Relaxed surfaces of Nb2Co9Fe3P7 (P-6)

Miller indices refer to the conventional cell with roughly a = 8.8 Å, c = 3.5 Å. A slab's termination, or an adsorbate's site, needn't be the most stable one. Unless it was free, the lattice is the bulk crystal's, which may come from another functional.

A (12-31) slab (45 Co, 15 Fe, 10 Nb and 35 P atoms, net moment 62.6 μB), relaxed in r2SCAN with the first 33 atoms held:
105
Lattice="9.4647 0 0 -1.4455 11.1724 0 0 0 25.0536" pbc="T T F"
P 6.127 4.528 10.748
Co 7.224 6.568 10.697
P -0.193 2.745 10.811
Co 0.828 4.71 10.887
P 3.927 10.71 10.978
P 3.357 2.43 11.847
P 7.434 10.489 11.939
Co -0.098 6.735 12.046
P 3.944 7.193 11.96
Fe 3.144 4.9 12.108
P 1.041 8.66 12.094
Fe 6.014 8.453 12.175
Nb 1.972 0.144 12.332
Co 5.572 5.878 12.415
Co 8.754 1.486 12.471
Co 1.391 2.906 12.495
Co 5.28 3.384 12.478
Co 5.433 10.992 12.579
Co 4.663 0.932 12.688
Nb 8.019 4.268 12.703
Fe 3.332 9.424 12.713
Co -0.926 8.966 12.926
P 1.122 5.142 13.04
P 7.442 6.925 12.977
Co 2.143 7.107 13.115
P 6.687 1.936 13.207
P 4.672 4.828 14.076
P 0.73 1.714 14.168
P 5.259 9.591 14.189
Fe 4.458 7.298 14.336
Co 1.216 9.133 14.274
P 2.356 11.058 14.323
Fe 7.329 10.851 14.403
P -0.769 8.73 7.336
P 1.433 2.454 7.466
P 4.798 5.724 7.519
P 7.877 3.951 7.596
Fe 0.651 0.02 7.718
Co 6.776 1.984 7.761
Fe 3.279 3.728 7.799
Co 2.992 1.059 7.935
Co 4.802 7.843 7.986
Co 1.115 9.804 7.989
Nb 7.395 6.527 8.078
Co 6.767 9.389 8.054
Fe 0.705 4.704 8.235
Co 2.782 6.2 8.179
Co 0.635 7.331 8.301
P 2.709 8.399 8.437
P 7.932 0.335 8.501
P 4.777 2.124 8.457
Co 5.898 4.183 8.481
Nb 3.93 10.671 8.463
Co 9.051 2.337 8.558
P 2.066 0.047 9.634
P 6.117 8.123 9.704
Co 8.045 4.303 9.818
P 2.657 4.808 9.783
Fe 1.841 2.502 9.873
Fe 4.713 6.066 9.93
P -0.286 6.266 9.884
Nb -0.793 8.952 10.099
Co 0.068 0.536 10.247
Co 4.275 3.468 10.187
Co 3.957 0.993 10.253
Co 4.085 8.561 10.307
Co 6.007 10.263 10.254
Co 1.902 9.675 10.42
Nb 6.716 1.885 10.455
Fe 1.997 7.061 10.459
Nb 3.268 2.552 14.61
Co 0.607 3.883 14.707
Co 2.668 5.305 14.716
Co 6.614 5.783 14.702
Co 6.86 8.256 14.684
Co 8.2 2.202 14.821
Co 5.971 3.307 14.916
Nb -0.153 6.624 14.941
Fe 6.125 0.641 14.976
Co 1.848 0.188 15.176
P -0.734 9.332 15.199
P 2.454 7.528 15.276
Co 3.467 9.512 15.33
P 8 4.306 15.466
Co 3.999 0.34 16.491
P 2.059 4.191 16.525
P 5.994 7.198 16.49
Fe 5.84 9.695 16.536
P 8.074 0.873 16.577
Fe 0.596 2.161 16.59
Nb 4.605 4.975 16.576
P 5.148 2.32 16.707
Co 1.928 6.313 16.942
Co 7.953 8.216 16.914
Nb 1.181 9.095 16.926
Co -1.266 10.645 16.926
Co 3.931 7.726 16.981
Co 0.026 4.545 17.076
Co 7.379 5.686 17.091
Co 3.073 2.481 17.174
Fe 7.303 3.024 17.189
P 2.038 0.51 17.442
P 3.619 9.855 17.543
Co 6.209 0.572 17.557
P -0.1 6.733 17.621

A (10-10) slab (18 Co, 6 Fe, 4 Nb and 14 P atoms, net moment 21.2 μB), relaxed in r2SCAN with the first 17 atoms held:
42
Lattice="3.5276 0 0 0 8.7828 0 0 0 28.8272" pbc="T T F"
P 0 3.607 11.518
Co 0 5.726 11.669
Co 1.764 7.283 12.618
P 1.764 0.727 12.85
Co 0 2.2 13.153
Nb 1.764 4.391 13.429
P 0 6.439 13.705
Co 0 8.596 13.831
Fe 1.764 1.368 14.996
P 0 3.128 15.063
Fe 1.764 7.26 15.263
Co 0 5.249 15.464
P 0 0 15.964
Co 1.764 3.648 16.339
Co 0 1.941 16.869
P 1.764 5.722 16.891
Co 0 7.029 17.193
P 0 7.533 7.372
Fe 1.764 5.767 7.569
Fe 1.764 3.073 7.772
Co 0 0.813 8.02
P 0 4.322 8.205
Co 1.764 8.001 8.76
Co 0 6.302 9.218
P 1.764 1.339 9.267
Co 0 2.648 9.603
Fe 1.764 4.532 10.055
P 1.764 6.712 10.551
Nb 0 8.765 10.888
Co 1.764 2.22 11.325
Fe 1.764 0.146 17.648
P 1.764 2.346 18.138
Nb 0 4.368 18.576
Co 1.764 6.58 18.935
P 0 7.958 19.133
Co 0 1.381 19.232
Co 1.764 2.818 20.24
P 1.764 5.155 20.594
Nb 1.764 0.101 20.746
Co 0 6.559 20.804
Co 0 4.114 21.34
P 0 1.92 21.373

A (20-21) slab (36 Co, 12 Fe, 8 Nb and 28 P atoms, net moment 54.8 μB), relaxed in r2SCAN with the first 30 atoms held:
84
Lattice="8.7828 0 0 4.3914 10.3744 0 0 0 25.2228" pbc="T T F"
Co 6.842 4.135 11.029
Fe 7.415 6.707 11.049
Co 2.148 1.419 11.142
Co 6.583 9.258 11.089
Co 1.754 3.897 11.249
Fe 10.305 6.511 11.23
Co 8.97 8.761 11.55
P 11.127 8.853 11.464
Co 5.891 0.475 12.017
Co 5.135 5.723 11.962
Nb 4.391 2.939 12.138
P 3.664 0.305 12.176
P 3.06 5.318 12.337
P 5.654 7.857 12.388
P 9.567 2.481 12.563
Nb 4.391 10.255 12.569
Co 7.449 2.371 12.665
Co 3.534 7.563 12.66
Fe 8.629 4.774 12.842
P 8.783 7.197 13
P 6.45 4.394 13.194
Co 6.842 6.534 13.615
Fe 7.415 9.106 13.635
Co 2.191 1.282 13.675
Co 2.148 3.818 13.728
Co 10.536 6.296 13.836
Fe 10.305 8.91 13.817
Co 4.579 0.785 14.136
P 6.736 0.877 14.05
Co 5.135 8.122 14.548
P 5.208 8.117 7.415
Co 11.851 8.243 7.702
Fe 8.679 0.041 7.808
P 8.823 2.532 7.766
P 10.702 10.099 8.015
Co 6.825 1.819 8.38
Co 1.767 1.555 8.642
Fe 7.472 4.339 8.573
Co 6.63 6.974 8.646
Co 6.46 9.49 8.562
Fe 10.177 4.155 8.688
P 11.129 6.458 8.81
Co 8.956 6.377 9.051
Co 5.178 3.259 9.412
Co 10.283 8.476 9.449
P 8.102 8.411 9.457
Nb 4.454 0.562 9.656
P 3.074 2.912 9.691
P 5.586 5.403 9.659
Nb 4.409 7.803 9.919
P 0.805 0.134 10.017
Co 3.513 5.146 10.073
Co 11.831 10.36 10.061
Fe 8.637 2.372 10.254
P 8.799 4.817 10.491
P 6.475 1.993 10.612
Co 5.909 2.877 14.648
P 3.689 2.697 14.739
Nb 4.385 5.308 14.695
P 11.813 7.723 14.888
P 5.661 10.245 14.96
P 9.575 4.919 15.141
Nb 8.775 2.321 15.165
Co 7.418 4.777 15.282
Co 12.329 9.975 15.277
Fe 8.696 7.237 15.409
P 8.751 9.589 15.748
P 6.509 6.821 15.84
Fe 2.986 1.079 16.232
Co 6.799 8.907 16.214
Co 2.266 3.659 16.273
Co 10.911 6.248 16.345
Fe 5.949 0.948 16.366
Co 10.544 8.66 16.468
Co 4.52 3.078 16.751
P 6.64 3.294 16.808
Nb 4.343 7.725 16.991
Co 5.742 5.284 17.075
Co 0.859 0.057 17.176
Nb 8.839 4.303 17.393
P 3.643 5.132 17.352
Co 7.919 1.721 17.566
P 1.323 2.165 17.587
P 11.941 9.897 17.624

A (11-20) slab (27 Co, 9 Fe, 6 Nb and 21 P atoms, net moment 33.8 μB), relaxed in r2SCAN with the first 26 atoms held:
63
Lattice="3.5276 0 0 0 15.2123 0 0 0 28.1414" pbc="T T F"
Fe 1.764 1.669 11.627
P 0 0 11.781
Nb 1.764 5.071 11.781
Nb 0 10.142 11.781
Co 0 13.079 11.969
Co 1.764 7.981 12.525
P 0 3.16 12.565
P 0 6.705 13.044
Co 1.764 11.866 13.281
Fe 1.764 14.511 13.304
Co 0 1.229 13.535
P 1.764 9.793 13.84
Co 1.764 2.972 13.93
Co 0 4.795 13.973
P 0 12.953 14.126
Co 0 8.511 14.232
P 1.764 0.927 14.842
Fe 1.764 6.638 14.805
Co 0 10.917 14.839
Co 0 14.712 15.316
P 1.764 4.492 15.445
Fe 1.764 9.275 16.019
Nb 0 2.535 16.173
P 0 7.606 16.173
Nb 1.764 12.677 16.173
Co 0 5.473 16.36
Nb 1.764 12.599 7.843
P 0 10.714 8.097
Co 1.764 0.286 8.232
P 0 14.316 8.381
Fe 1.764 6.841 9.004
Co 1.764 4.338 9.065
Co 0 8.878 9.206
P 1.764 2.185 9.407
P 0 5.384 9.65
Co 1.764 10.598 9.567
Co 0 12.361 9.64
Co 0 0.857 9.839
P 1.764 8.529 10.431
Fe 1.764 14.229 10.401
Co 0 3.3 10.463
Co 0 7.119 10.94
P 1.764 12.097 11.094
Co 1.764 0.382 16.934
P 0 10.767 16.942
P 0 14.3 17.439
Co 1.764 4.281 17.629
Fe 1.764 6.893 17.733
Co 0 8.836 17.904
P 1.764 2.191 18.226
Co 1.764 10.587 18.276
Co 0 12.381 18.367
P 0 5.304 18.61
Co 0 0.805 18.727
Co 0 3.216 18.989
Fe 1.764 14.246 19.273
P 1.764 8.533 19.516
Co 0 7.228 19.648
P 1.764 11.984 20.07
Nb 0 10.212 20.187
Fe 1.764 1.321 20.4
Co 0 13.05 20.721
P 0 0.01 20.872

A (30-31) slab (45 Co, 15 Fe, 10 Nb and 35 P atoms, net moment 64.1 μB), relaxed in r2SCAN with the first 42 atoms held:
105
Lattice="8.7828 0 0 4.3914 13.0325 0 0 0 25.2975" pbc="T T F"
Nb 8.783 1.337 10.702
Co 10.536 7.876 10.67
Co 5.135 9.807 11.006
P 5.654 11.983 11
Co 2.148 5.426 11.057
Co 12.317 11.749 11.325
Co 2.191 2.93 11.508
P 11.843 9.485 11.455
Nb 4.391 7.114 11.731
P 8.783 11.458 11.731
Fe 3.023 0.422 11.975
P 6.736 2.608 11.956
Co 4.579 2.535 12.058
Co 5.891 4.675 12.102
Fe 8.629 9.052 12.057
Fe 5.914 0.267 12.191
P 9.567 6.749 12.238
P 3.664 4.539 12.291
Co 7.449 6.661 12.361
P 6.45 8.749 12.478
Co 6.842 10.93 12.466
Co 10.536 10.741 12.729
Nb 8.783 4.202 12.761
P 1.263 1.815 13.059
Co 10.931 8.291 13.115
Co 5.135 12.672 13.065
Co 7.926 1.581 13.384
P 11.843 12.349 13.513
Co 2.191 5.795 13.566
P 4.391 1.29 13.79
Nb 4.391 9.978 13.79
Fe 3.023 3.287 14.033
P 6.736 5.473 14.015
Co 4.579 5.399 14.117
Fe 8.629 11.916 14.116
Co 5.891 7.54 14.161
Fe 5.914 3.131 14.25
P 3.664 7.404 14.35
P 9.567 9.614 14.297
Co 7.449 9.526 14.419
Co 2.45 0.762 14.524
P 6.45 11.614 14.536
P 8.815 5.822 7.518
Co 6.469 10.753 7.775
P 11.076 9.865 7.871
Fe 8.678 3.367 8.047
Fe 7.482 7.759 7.973
Co 8.937 9.843 7.997
Co 10.459 11.906 8.047
P 0.731 0.988 8.065
Fe 10.169 7.593 8.126
P 8.256 11.921 8.061
Co 7.381 1.084 8.299
Co 6.814 5.236 8.261
P 6.327 3.094 8.351
Co 1.753 5.018 8.576
P 5.575 9.073 8.792
Nb 4.276 11.453 8.8
Co 2.014 2.527 8.998
Co 5.175 6.897 8.981
P 3.074 6.56 9.334
Co 3.516 8.838 9.284
Co 6.567 12.966 9.291
P 8.79 8.66 9.749
Nb 4.432 4.242 9.774
P 11.097 12.82 9.914
Fe 8.627 6.188 9.993
Fe 7.405 10.601 9.959
Co 8.952 12.701 9.994
Co 5.861 1.826 10.065
Fe 10.319 10.437 10.148
P 3.622 1.676 10.158
P 9.589 3.914 10.202
Co 7.436 3.804 10.277
P 6.459 5.883 10.409
Co 6.824 8.099 10.388
Co 6.109 0.543 14.792
Nb 8.746 7.063 14.843
Co 9.534 2.552 15.047
P 10.096 4.672 15.136
Co 10.922 11.197 15.246
P 7.427 2.156 15.513
Co 7.946 4.464 15.454
Co 11.01 8.722 15.678
Nb 4.434 12.863 15.733
P 4.37 4.22 15.997
Fe 2.965 6.137 16.092
Fe 4.316 1.762 16.178
Co 4.562 8.228 16.165
P 6.672 8.41 16.18
Co 5.901 10.451 16.21
Fe 5.874 6.047 16.256
P 3.756 10.313 16.369
Co 7.37 12.409 16.501
Co 2.438 3.526 16.624
Nb 8.707 9.958 16.592
P 9.569 12.444 16.56
P 1.926 1.369 16.708
Co 6.159 3.414 16.846
Co 9.585 5.367 17.115
Co 6.621 0.997 17.18
P 10.1 7.507 17.174
Co 7.965 7.178 17.328
Nb 8.774 2.82 17.483
P 7.491 4.998 17.681

A (21-31) slab (45 Co, 15 Fe, 10 Nb and 35 P atoms, net moment 68.5 μB), relaxed in r2SCAN with the first 37 atoms held:
105
Lattice="9.4647 0 0 1.4455 11.1724 0 0 0 25.8497" pbc="T T F"
P 8.15 2.398 10.891
P 9.658 5.722 10.995
Co 8.073 7.413 11.033
Co 3.487 9.859 11.279
Co 4.184 7.431 11.511
Co 5.208 5.153 11.774
Co 8.861 9.683 11.847
P 5.975 0.22 11.95
Fe 6.08 2.704 12.132
P 1.463 10.45 12.242
P 1.588 2.638 12.344
Co 7.976 0.894 12.405
Nb 1.446 7.72 12.376
Co 3.556 3.49 12.588
Nb 3.418 0.672 12.748
Co 1.413 4.847 12.656
P 3.338 5.79 12.778
P 4.793 9.13 12.834
Co 8.636 5.941 12.949
Fe 8.762 3.311 13.061
P 6.835 4.795 13.119
Fe 6.321 7.173 13.05
P 8.343 8.12 13.223
Co 6.759 9.811 13.261
Co 0.727 1.085 13.508
Co 2.87 9.829 13.74
Co 3.893 7.551 14.003
Co 6.101 0.909 14.076
P 4.66 2.618 14.179
Fe 4.765 5.101 14.36
P 8.168 1.675 14.47
Co 6.662 3.292 14.634
P 9.738 5.036 14.573
Nb 9.596 10.118 14.605
Co 2.241 5.888 14.817
Co 9.563 7.245 14.885
Nb 2.103 3.069 14.976
P 9.976 6.688 7.45
Co 2.08 5.012 7.482
P 4.072 5.624 7.782
Fe 10.076 9.032 7.78
Co 2.562 7.401 7.911
P 5.722 8.995 7.864
Nb 4.019 2.912 8.237
Co 7.639 9.909 8.183
Co 5.415 11.144 8.204
P 5.856 0.997 8.294
P 1.48 11.132 8.345
Co 1.832 1.169 8.414
P 7.453 4.382 8.42
Nb 7.593 7.121 8.497
Fe 3.423 9.736 8.564
Fe 8.939 2.231 8.683
P 1.503 3.305 8.683
Co 9.425 5.032 8.788
Co 4.748 7.444 8.976
Co 5.548 5.035 9.233
Co 6.54 2.731 9.454
Co 10.198 7.283 9.658
Fe 7.48 0.339 9.797
P 8.733 9.035 9.768
P 2.765 8.049 10.038
P 2.89 0.253 10.1
Co 1.29 9.711 10.119
Nb 2.768 5.332 10.154
Co 4.877 1.095 10.353
Co 2.716 2.433 10.437
Nb 6.156 9.445 10.515
P 4.679 3.398 10.575
P 6.078 6.734 10.59
Co 0.496 3.549 10.698
Fe 0.619 0.913 10.787
Fe 7.633 4.768 10.797
P 2.032 0.336 15.029
P 2.047 8.183 15.034
Co 7.336 8.315 15.204
Fe 7.505 5.728 15.311
P 5.501 7.188 15.313
Fe 5.013 9.59 15.279
Co 4.009 1.032 15.506
P 7.02 10.505 15.458
Co 8.854 3.47 15.771
Co 0.142 1.057 15.993
Co 4.72 3.319 16.273
Co 2.642 9.937 16.3
P 3.316 5.091 16.566
Fe 3.515 7.469 16.624
Nb 6.748 1.334 16.712
P 6.728 3.957 16.821
Co 5.38 5.709 16.802
Nb 0.744 5.424 16.999
P 8.533 7.52 16.979
Co 10.486 8.28 16.986
Co 8.229 9.705 17.099
P 10.195 10.529 17.18
Fe 2.254 0.737 17.387
Fe 6.198 8.074 17.416
P 0.658 2.657 17.463
Co 6.053 10.716 17.501
Co 2.662 3.308 17.586
P 4.298 9.439 17.604
P 4.276 1.73 17.698
Co 7.603 5.754 17.752
Co 8.277 3.484 18.248
Co 8.665 1.176 18.401

A (21-30) slab (36 Co, 12 Fe, 8 Nb and 28 P atoms, net moment 51 μB), relaxed in r2SCAN with the first 30 atoms held:
84
Lattice="3.5276 0 0 0 23.2371 0 0 0 25.9402" pbc="T T F"
P 1.764 3.719 10.997
Nb 0 1.66 11.341
P 0 12.277 11.3
Co 0 15.813 11.379
Co 0 10.142 11.615
Co 1.764 22.634 11.663
P 0 21.284 11.932
Co 0 4.509 12.08
Co 1.764 17.451 12.096
P 0 6.639 12.299
Fe 1.764 8.307 12.463
Co 0 19.233 12.483
P 1.764 15.27 12.605
Co 0 13.779 12.801
Co 1.764 3.069 13.14
P 1.764 0.929 13.296
Nb 1.764 11.619 13.258
Co 0 22.832 13.439
Fe 1.764 20.885 13.648
Fe 1.764 5.663 13.662
P 0 9.594 13.666
P 1.764 18.657 13.871
P 0 3.978 14.174
Nb 0 16.598 14.216
Co 0 7.514 14.254
Co 0 1.843 14.49
Co 1.764 14.335 14.537
P 0 12.985 14.807
Co 1.764 9.152 14.971
Co 0 19.447 14.955
P 1.764 17.52 7.544
Co 1.764 19.71 7.594
Co 0 16.055 7.658
P 0 2.954 7.83
Nb 1.764 4.906 7.934
Fe 1.764 14.27 7.967
Fe 1.764 22.191 7.985
P 1.764 11.838 8.086
P 0 20.628 8.357
Co 0 0.925 8.563
P 0 6.535 8.664
Co 1.764 7.777 8.695
Co 0 18.39 8.727
Nb 0 10.026 8.76
Co 0 12.767 9.105
Co 1.764 2.55 9.209
P 0 14.914 9.453
Fe 1.764 16.584 9.588
P 1.764 0.345 9.703
Co 0 4.258 9.658
Co 0 22.095 9.942
Co 1.764 11.419 10.343
P 1.764 9.219 10.441
Nb 1.764 19.893 10.363
Co 0 7.843 10.525
Fe 1.764 6 10.635
Fe 1.764 13.952 10.779
P 0 17.896 10.786
P 0 21.588 15.172
Co 0 10.924 15.35
Fe 1.764 23.228 15.324
P 1.764 6.939 15.49
Co 0 5.51 15.664
Co 1.764 18.032 15.977
Nb 1.764 3.414 16.192
P 1.764 15.857 16.167
Co 0 14.404 16.398
P 0 1.318 16.518
Fe 1.764 12.511 16.573
Fe 1.764 20.601 16.57
Nb 0 8.272 16.855
P 1.764 10.092 16.983
Co 0 16.718 17.107
P 0 18.838 17.108
Co 0 22.481 17.11
Co 1.764 6.017 17.455
Co 1.764 0.973 17.707
P 0 4.812 17.767
Co 0 11.053 17.784
Fe 1.764 14.544 18.124
Co 0 2.667 18.204
P 0 13.163 18.326
Co 0 20.555 18.516
P 1.764 22.079 18.485

A (11-21) slab (36 Co, 12 Fe, 8 Nb and 28 P atoms, net moment 52.8 μB), relaxed in r2SCAN with the first 32 atoms held:
84
Lattice="9.4647 0 0 -2.7603 9.0533 0 0 0 25.7779" pbc="T T F"
Co 1.391 1.039 10.978
Co 5.28 1.507 11.079
Fe 3.144 3.067 11.094
P 3.927 8.977 11.429
Nb 8.019 2.308 11.515
Co -0.098 4.861 11.486
P 3.944 5.326 11.515
Co 5.572 3.939 11.632
Fe 6.014 6.495 12.033
P 1.041 6.715 12.006
P 1.122 3.073 12.057
P -2.03 8.525 12.306
P 7.442 4.816 12.435
Co 2.143 4.959 12.613
Fe 3.332 7.304 12.794
Nb 3.287 0.178 12.89
Co -0.926 6.807 12.888
P 4.672 2.513 12.983
Co 5.433 8.856 13.05
Co 5.978 0.854 13.43
Co 0.604 1.444 13.356
Co 2.706 2.814 13.729
Co 6.595 3.282 13.83
Fe 4.458 4.843 13.844
P 8.002 1.699 14.179
Co 1.216 6.637 14.236
Nb -0.131 4.084 14.265
P 5.259 7.101 14.265
Co 6.886 5.715 14.383
P 2.437 4.848 14.807
Fe -2.136 8.27 14.784
P 2.356 8.49 14.756
P -0.726 8.152 7.357
Co 2.839 5.42 7.661
Nb 7.526 6.036 7.761
Co 4.844 6.86 7.826
Co 0.708 6.64 8.258
Co 6.756 8.449 8.264
Co 1.174 8.968 8.251
Fe 1.944 1.227 8.408
P 2.807 7.487 8.368
P 2.721 3.495 8.666
Co 4.337 2.14 8.867
Co 8.058 3.046 8.85
Nb 6.732 0.564 8.985
P -0.202 1.318 9.241
P -0.234 4.893 9.178
Fe 4.643 4.761 9.271
P 6.1 3.064 9.627
P 6.075 6.775 9.593
Co 0.882 3.179 9.819
Fe 2.032 5.512 10.005
Co 7.221 5.031 10.141
Nb -0.845 7.475 10.157
P 3.38 0.767 10.269
Co 4.062 7.081 10.272
Co 1.853 8.082 10.581
Co 5.999 8.721 10.616
P 2.046 1.249 15.018
P -0.725 6.605 15.165
Co 3.466 6.737 15.348
Fe 7.427 0.008 15.575
Co 0.397 8.573 15.646
Nb 4.573 2.001 15.711
Co 0.062 1.552 15.806
P 5.994 4.273 15.845
Co 7.292 2.607 16.162
Co 1.924 3.218 16.174
Co 3.961 4.635 16.54
Co -1.519 5.098 16.539
Fe 5.843 6.625 16.555
Nb 1.162 5.921 16.777
P -0.111 3.515 16.975
Co 2.527 8.364 16.976
Co -1.27 7.438 17.144
P 6.617 8.837 17.162
Fe 1.951 1.049 17.433
P 6.382 1.201 17.558
P 3.642 6.546 17.568
P 3.395 3.007 17.835
P 0.579 8.197 17.953
Co 4.722 8.372 18.038
Fe 8.595 1.682 18.069
Co 4.286 1.116 18.194

A (21-31) slab (45 Co, 15 Fe, 10 Nb and 35 P atoms, net moment 71.9 μB), relaxed in r2SCAN with the first 37 atoms held:
105
Lattice="9.4647 0 0 1.4455 11.1724 0 0 0 25.6596" pbc="T T F"
Co 8.636 5.941 10.794
Fe 8.762 3.311 10.905
Fe 6.321 7.173 10.894
P 6.835 4.795 10.963
P 8.343 8.12 11.068
Co 6.759 9.811 11.106
Co 0.727 1.085 11.352
Co 2.87 9.829 11.584
Co 3.893 7.551 11.847
Co 6.101 0.909 11.92
P 4.66 2.618 12.023
Fe 4.765 5.101 12.205
P 8.168 1.675 12.315
P 9.738 5.036 12.417
Nb 9.596 10.118 12.449
Co 6.662 3.292 12.478
Co 2.241 5.888 12.661
Co 9.563 7.245 12.729
Nb 2.103 3.069 12.821
P 2.033 0.355 12.907
P 2.023 8.187 12.851
Co 7.322 8.339 13.022
Fe 7.448 5.709 13.134
Fe 5.006 9.57 13.123
P 5.521 7.193 13.192
Co 3.998 1.036 13.334
P 7.028 10.518 13.296
Co 8.877 3.482 13.581
Co 9.574 1.054 13.813
Co 4.786 3.306 14.148
Co 2.578 9.948 14.076
P 3.345 5.015 14.252
Fe 3.45 7.499 14.433
P 6.853 4.073 14.543
P 8.423 7.434 14.646
Nb 6.835 1.343 14.678
Co 5.347 5.69 14.707
P 8.655 9.11 7.519
Co 6.408 2.959 7.587
Co 10.22 7.441 7.561
Fe 7.295 0.299 7.828
P 2.759 8.04 7.846
P 2.989 0.194 7.939
Co 10.713 9.817 7.971
P 4.383 3.459 8.155
Co 4.894 1.182 8.261
Co 2.59 2.342 8.276
Nb 2.688 5.385 8.288
P 8.277 2.347 8.453
Co 0.526 3.595 8.527
P 6.162 6.788 8.506
Fe 0.644 0.929 8.63
Nb 6.275 9.521 8.564
Fe 7.649 4.692 8.759
P 9.67 5.731 8.773
Co 8.123 7.447 8.884
Co 3.423 9.836 9.061
Co 4.244 7.423 9.302
Co 5.247 5.079 9.465
Co 8.885 9.685 9.724
P 5.967 0.242 9.839
Fe 6.091 2.709 9.96
P 1.447 10.45 10.115
Co 7.98 0.941 10.195
P 1.576 2.644 10.182
Nb 1.465 7.736 10.233
Co 3.581 3.478 10.386
Co 1.412 4.831 10.522
Nb 3.383 0.664 10.576
P 3.376 5.783 10.641
P 4.764 9.129 10.666
Co 10.42 8.278 14.908
Co 8.265 9.668 14.944
P 0.709 2.739 15.113
Nb 0.783 5.47 15.068
P 10.208 10.587 15.122
Fe 2.234 0.812 15.347
Co 6.015 10.7 15.268
Fe 6.2 8.122 15.4
P 4.182 9.569 15.395
P 4.237 1.713 15.512
Co 2.704 3.436 15.583
Co 7.534 5.866 15.802
Co 8.267 3.477 16.13
Co 3.438 5.709 16.345
Co 9.331 1.19 16.401
Nb 5.43 3.676 16.726
P 2.011 7.467 16.674
Fe 2.22 9.868 16.702
P 5.45 6.322 16.903
Co 4.079 8.086 16.891
P 7.219 9.904 17.031
Nb 8.943 7.808 17.068
Co 9.154 10.718 17.056
Co 5.433 0.915 17.16
P 7.361 1.822 17.245
Fe 0.934 3.216 17.43
Co 3.271 1.933 17.542
P 8.85 5.165 17.462
Fe 4.883 10.468 17.476
P 1.534 0.651 17.686
Co 1.426 5.598 17.694
P 3.091 4.109 17.8
Co 6.303 8.149 17.848
Co 7.027 5.866 18.285

A (10-11) slab (36 Co, 12 Fe, 8 Nb and 28 P atoms, net moment 47.7 μB), relaxed in r2SCAN with the first 32 atoms held:
84
Lattice="8.7828 0 0 4.3914 8.3843 0 0 0 27.4682" pbc="T T F"
P 11.127 6.502 11.535
Fe 8.629 2.196 11.587
Co 8.97 6.388 11.588
P 6.45 1.726 11.805
Co 2.148 1.014 12.136
P 5.654 5.27 12.106
Co 3.534 4.906 12.275
P 8.783 4.452 12.485
Co 10.283 8.23 12.677
P 8.055 8.02 12.775
Co 6.842 3.632 12.866
Co 1.754 3.338 13.002
Nb 4.391 7.495 13.018
Nb 4.391 2.152 13.552
Fe 7.415 6.073 13.678
P 9.567 1.586 13.814
Fe 10.305 5.83 13.79
Co 7.449 1.449 13.878
Co 5.135 4.855 14.243
Co 2.191 0.102 14.503
P 3.06 4.354 14.475
P 11.127 7.986 14.735
Fe 8.629 3.68 14.787
Co 8.97 7.872 14.788
P 6.45 3.211 15.005
Co 2.148 2.498 15.336
P 5.654 6.754 15.306
Co 3.534 6.39 15.475
P 8.783 5.937 15.685
Co 5.891 1.33 15.877
P 3.664 1.119 15.975
Co 6.842 5.116 16.066
P 5.185 7.05 7.427
Fe 10.289 2.961 7.624
Co 11.884 6.949 7.667
Co 5.091 1.833 8.016
P 3.013 1.371 8.065
P 11.123 5.045 8.253
Fe 8.732 0.75 8.387
Co 6.574 5.655 8.376
Co 8.91 4.94 8.455
P 6.465 0.257 8.563
P 5.63 3.79 8.794
Co 6.489 7.996 8.922
Co 3.519 3.43 9.11
P 8.744 2.952 9.25
P 8.13 6.713 9.509
Co 10.303 6.741 9.503
Co 6.84 2.159 9.672
Nb 4.383 5.981 9.769
Co 1.752 1.862 9.852
Nb 4.378 0.722 10.352
Fe 7.382 4.577 10.473
Fe 10.284 4.358 10.576
P 0.786 0.104 10.657
Co 11.847 8.35 10.675
Co 5.149 3.385 11.014
P 3.063 2.89 11.276
Co 6.594 6.987 11.27
Co 10.539 4.804 16.183
Nb 8.767 0.548 16.286
Nb 4.406 3.618 16.769
P 9.558 3.081 17.012
Fe 10.251 7.306 17.005
Fe 7.308 7.519 17.005
Co 7.435 2.916 17.09
Co 5.147 6.374 17.464
Co 2.178 1.506 17.632
P 11.785 5.807 17.624
Co 4.549 0.947 18.007
P 6.686 1.048 17.992
Fe 8.711 5.171 17.969
P 6.51 4.649 18.232
Co 2.167 3.924 18.539
Co 12.186 7.7 18.671
Nb 8.938 1.609 18.996
P 8.773 7.378 18.982
Co 5.847 2.795 19.105
P 3.682 2.583 19.321
Co 6.891 6.444 19.323
Nb 4.374 5.097 19.531
Co 10.484 6.103 19.472
Fe 2.685 0.539 19.664
P 5.16 7.609 19.885
